Relaxed structures: Fm-3m HoS(100) on P6/mmm NbAu2(11-20)

3 cells of HoS(100) on 2 of NbAu2(11-20), with [001] along [0001]; the film is strained by +0.2% and −1.6% in the plane and +0.4% along its normal. The learned potential PET-MAD placed the film on the substrate, for up to three pairs of terminations. DFT then relaxed up to 6 Å on each side of the interface, with the rest of the substrate held and the rest of the film rigid, and the same atoms of each slab alone.

The interface (20 Au, 15 Ho, 10 Nb and 15 S atoms), relaxed in r2SCAN+rVV10:
60
Lattice="-5.467 0 0 -2.7335 -8.0547 0 0 0 38.4" pbc="T T F"
Au -6.829 -5.466 7.242
Au -4.096 -5.466 7.242
Au -4.101 -2.587 7.245
Au -1.368 -2.587 7.245
Nb -8.199 -8.051 7.574
Nb -5.465 -8.051 7.574
Nb -5.47 -4.026 9.606
Nb -2.737 -4.026 9.606
Au -6.834 -6.696 9.714
Au -4.1 -6.696 9.714
Au -4.102 -1.357 9.716
Au -1.369 -1.357 9.716
Au -6.834 -5.37 12.013
Au -4.1 -5.37 12.013
Au -4.1 -2.685 12.013
Au -1.367 -2.685 12.013
Nb -2.733 0 12.013
Nb 0 0 12.013
Au -6.85 -6.691 14.327
Au -4.11 -6.691 14.326
Au -4.085 -1.364 14.327
Au -1.359 -1.364 14.326
Nb -5.469 -4.028 14.398
Nb -2.733 -4.027 14.417
Nb -5.462 -7.969 16.508
Nb -5.475 -0.086 16.507
Au -6.838 -5.46 16.801
Au -4.086 -5.463 16.804
Au -4.099 -2.596 16.801
Au -1.384 -2.593 16.805
Ho -5.468 -4.03 19.001
Ho -2.736 -6.686 19.352
Ho -2.732 -1.375 19.35
S -5.47 -6.706 20.048
S -2.735 -4.03 20.027
S -5.466 -1.355 20.049
S -2.735 -6.715 22.641
S -2.734 -1.347 22.641
Ho -5.469 -6.722 22.703
S -5.468 -4.031 22.676
Ho -2.735 -4.031 22.689
Ho -5.468 -1.34 22.703
S -5.468 -6.716 25.456
Ho -2.735 -6.716 25.456
Ho -5.468 -4.031 25.456
S -2.735 -4.031 25.456
S -5.468 -1.346 25.456
Ho -2.735 -1.346 25.456
Ho -5.469 -6.717 28.25
S -2.736 -6.716 28.172
S -5.469 -4.031 28.172
Ho -2.736 -4.032 28.25
Ho -5.469 -1.347 28.25
S -2.736 -1.346 28.172
Ho -2.737 -6.715 30.809
Ho -5.47 -4.03 30.809
Ho -2.737 -1.345 30.809
S -5.471 -6.715 31.138
S -2.737 -4.03 31.138
S -5.471 -1.345 31.138

The strained slab of Fm-3m HoS(100) alone (15 Ho and 15 S atoms), relaxed in r2SCAN+rVV10:
30
Lattice="-5.467 0 0 -2.7335 -8.0547 0 0 0 25.6" pbc="T T F"
S -5.468 -6.717 7.144
S -2.734 -4.032 7.144
S -5.468 -1.347 7.144
Ho -2.734 -6.717 7.526
Ho -5.468 -4.032 7.526
Ho -2.734 -1.347 7.526
Ho -5.467 -6.717 9.99
Ho -2.733 -4.032 9.99
Ho -5.467 -1.347 9.99
S -2.733 -6.717 10.132
S -5.467 -4.032 10.132
S -2.733 -1.347 10.132
S -5.466 -6.717 12.802
Ho -2.733 -6.717 12.802
Ho -5.466 -4.032 12.802
S -2.733 -4.032 12.802
S -5.466 -1.347 12.802
Ho -2.733 -1.347 12.802
S -2.734 -6.717 15.518
S -5.468 -4.032 15.518
S -2.734 -1.347 15.518
Ho -5.467 -6.718 15.596
Ho -2.734 -4.033 15.596
Ho -5.467 -1.348 15.596
Ho -2.735 -6.716 18.156
Ho -5.468 -4.031 18.156
Ho -2.735 -1.346 18.156
S -5.469 -6.716 18.484
S -2.736 -4.031 18.484
S -5.469 -1.346 18.484
